Relaxed structures: Ge3S2Te4

Biaxial strain was applied to Ge3S2Te4 in the (0001) plane. Positive strain is tensile. Indices refer to the conventional cell of the ordered crystal (P3m1). The atoms and the rest of the lattice relaxed, so that the only stress is the imposed one.

Ge3S2Te4 (P3m1), relaxed in r2SCAN+rVV10 (VASP):
{"group": "P3m1", "cell": {"a": 3.667, "c": 19.609}, "sites": [["Ge", "1b", "1/3", "2/3", 0.3077], ["Ge", "1b", "1/3", "2/3", 0.6694], ["Ge", "1b", "1/3", "2/3", 0.9947], ["S", "1a", 0, 0, 0.0623], ["S", "1a", 0, 0, 0.7362], ["Te", "1a", 0, 0, 0.3999], ["Te", "1c", "2/3", "1/3", 0.2174], ["Te", "1c", "2/3", "1/3", 0.5745], ["Te", "1c", "2/3", "1/3", 0.9006]]}

Ge3S2Te4 (P3m1), relaxed in rev-vdW-DF2 (Quantum ESPRESSO):
{"group": "P3m1", "cell": {"a": 3.599, "c": 20.006}, "sites": [["Ge", "1b", "1/3", "2/3", 0.3095], ["Ge", "1b", "1/3", "2/3", 0.6745], ["Ge", "1b", "1/3", "2/3", 0.9993], ["S", "1a", 0, 0, 0.0667], ["S", "1a", 0, 0, 0.7411], ["Te", "1a", 0, 0, 0.4077], ["Te", "1c", "2/3", "1/3", 0.2133], ["Te", "1c", "2/3", "1/3", 0.56], ["Te", "1c", "2/3", "1/3", 0.8906]]}

Ge3S2Te4 (P3m1), -1% biaxial strain in the (0001) plane, relaxed in r2SCAN+rVV10 (VASP):
{"group": "P3m1", "cell": {"a": 3.631, "c": 19.754}, "sites": [["Ge", "1b", "1/3", "2/3", 0.308], ["Ge", "1b", "1/3", "2/3", 0.6697], ["Ge", "1b", "1/3", "2/3", 0.9946], ["S", "1a", 0, 0, 0.0617], ["S", "1a", 0, 0, 0.7363], ["Te", "1a", 0, 0, 0.4007], ["Te", "1c", "2/3", "1/3", 0.2169], ["Te", "1c", "2/3", "1/3", 0.5745], ["Te", "1c", "2/3", "1/3", 0.9001]]}

Ge3S2Te4 (P3m1), -1% biaxial strain in the (0001) plane, relaxed in rev-vdW-DF2 (Quantum ESPRESSO):
{"group": "P3m1", "cell": {"a": 3.563, "c": 20.186}, "sites": [["Ge", "1b", "1/3", "2/3", 0.31], ["Ge", "1b", "1/3", "2/3", 0.674], ["Ge", "1b", "1/3", "2/3", 0.9998], ["S", "1a", 0, 0, 0.0668], ["S", "1a", 0, 0, 0.7405], ["Te", "1a", 0, 0, 0.408], ["Te", "1c", "2/3", "1/3", 0.2139], ["Te", "1c", "2/3", "1/3", 0.5597], ["Te", "1c", "2/3", "1/3", 0.89]]}

Ge3S2Te4 (P3m1), -0.5% biaxial strain in the (0001) plane, relaxed in r2SCAN+rVV10 (VASP):
{"group": "P3m1", "cell": {"a": 3.649, "c": 19.678}, "sites": [["Ge", "1b", "1/3", "2/3", 0.3078], ["Ge", "1b", "1/3", "2/3", 0.6696], ["Ge", "1b", "1/3", "2/3", 0.9947], ["S", "1a", 0, 0, 0.062], ["S", "1a", 0, 0, 0.7363], ["Te", "1a", 0, 0, 0.4003], ["Te", "1c", "2/3", "1/3", 0.2172], ["Te", "1c", "2/3", "1/3", 0.5745], ["Te", "1c", "2/3", "1/3", 0.9004]]}

Ge3S2Te4 (P3m1), -0.5% biaxial strain in the (0001) plane, relaxed in rev-vdW-DF2 (Quantum ESPRESSO):
{"group": "P3m1", "cell": {"a": 3.581, "c": 20.098}, "sites": [["Ge", "1b", "1/3", "2/3", 0.3098], ["Ge", "1b", "1/3", "2/3", 0.6743], ["Ge", "1b", "1/3", "2/3", 0.9996], ["S", "1a", 0, 0, 0.0667], ["S", "1a", 0, 0, 0.7408], ["Te", "1a", 0, 0, 0.4078], ["Te", "1c", "2/3", "1/3", 0.2136], ["Te", "1c", "2/3", "1/3", 0.5598], ["Te", "1c", "2/3", "1/3", 0.8903]]}

Ge3S2Te4 (P3m1), +0.5% biaxial strain in the (0001) plane, relaxed in r2SCAN+rVV10 (VASP):
{"group": "P3m1", "cell": {"a": 3.686, "c": 19.527}, "sites": [["Ge", "1b", "1/3", "2/3", 0.3077], ["Ge", "1b", "1/3", "2/3", 0.669], ["Ge", "1b", "1/3", "2/3", 0.9947], ["S", "1a", 0, 0, 0.0625], ["S", "1a", 0, 0, 0.7361], ["Te", "1a", 0, 0, 0.3995], ["Te", "1c", "2/3", "1/3", 0.2175], ["Te", "1c", "2/3", "1/3", 0.5745], ["Te", "1c", "2/3", "1/3", 0.901]]}

Ge3S2Te4 (P3m1), +0.5% biaxial strain in the (0001) plane, relaxed in rev-vdW-DF2 (Quantum ESPRESSO):
{"group": "P3m1", "cell": {"a": 3.617, "c": 19.924}, "sites": [["Ge", "1b", "1/3", "2/3", 0.309], ["Ge", "1b", "1/3", "2/3", 0.6751], ["Ge", "1b", "1/3", "2/3", 0.9989], ["S", "1a", 0, 0, 0.0665], ["S", "1a", 0, 0, 0.7417], ["Te", "1a", 0, 0, 0.4073], ["Te", "1c", "2/3", "1/3", 0.2128], ["Te", "1c", "2/3", "1/3", 0.5602], ["Te", "1c", "2/3", "1/3", 0.8911]]}

Ge3S2Te4 (P3m1), +1% biaxial strain in the (0001) plane, relaxed in r2SCAN+rVV10 (VASP):
{"group": "P3m1", "cell": {"a": 3.704, "c": 19.457}, "sites": [["Ge", "1b", "1/3", "2/3", 0.308], ["Ge", "1b", "1/3", "2/3", 0.6687], ["Ge", "1b", "1/3", "2/3", 0.9944], ["S", "1a", 0, 0, 0.0624], ["S", "1a", 0, 0, 0.736], ["Te", "1a", 0, 0, 0.3995], ["Te", "1c", "2/3", "1/3", 0.2179], ["Te", "1c", "2/3", "1/3", 0.5748], ["Te", "1c", "2/3", "1/3", 0.901]]}

Ge3S2Te4 (P3m1), +1% biaxial strain in the (0001) plane, relaxed in rev-vdW-DF2 (Quantum ESPRESSO):
{"group": "P3m1", "cell": {"a": 3.635, "c": 19.803}, "sites": [["Ge", "1b", "1/3", "2/3", 0.3086], ["Ge", "1b", "1/3", "2/3", 0.6755], ["Ge", "1b", "1/3", "2/3", 0.9982], ["S", "1a", 0, 0, 0.0661], ["S", "1a", 0, 0, 0.7423], ["Te", "1a", 0, 0, 0.4072], ["Te", "1c", "2/3", "1/3", 0.2123], ["Te", "1c", "2/3", "1/3", 0.5605], ["Te", "1c", "2/3", "1/3", 0.8919]]}

Ge3S2Te4 (P3m1), +1% biaxial strain in the (0001) plane, other dimensions held, relaxed in r2SCAN+rVV10 (VASP):
{"group": "P3m1", "cell": {"a": 3.704, "c": 19.607}, "sites": [["Ge", "1b", "1/3", "2/3", 0.3075], ["Ge", "1b", "1/3", "2/3", 0.6691], ["Ge", "1b", "1/3", "2/3", 0.9944], ["S", "1a", 0, 0, 0.0619], ["S", "1a", 0, 0, 0.7358], ["Te", "1a", 0, 0, 0.3984], ["Te", "1c", "2/3", "1/3", 0.2181], ["Te", "1c", "2/3", "1/3", 0.5758], ["Te", "1c", "2/3", "1/3", 0.9017]]}

Ge3S2Te4 (P3m1), +1% biaxial strain in the (0001) plane, other dimensions held, relaxed in rev-vdW-DF2 (Quantum ESPRESSO):
{"group": "P3m1", "cell": {"a": 3.635, "c": 20.011}, "sites": [["Ge", "1b", "1/3", "2/3", 0.3091], ["Ge", "1b", "1/3", "2/3", 0.6749], ["Ge", "1b", "1/3", "2/3", 0.9991], ["S", "1a", 0, 0, 0.0661], ["S", "1a", 0, 0, 0.741], ["Te", "1a", 0, 0, 0.4067], ["Te", "1c", "2/3", "1/3", 0.2135], ["Te", "1c", "2/3", "1/3", 0.5602], ["Te", "1c", "2/3", "1/3", 0.892]]}
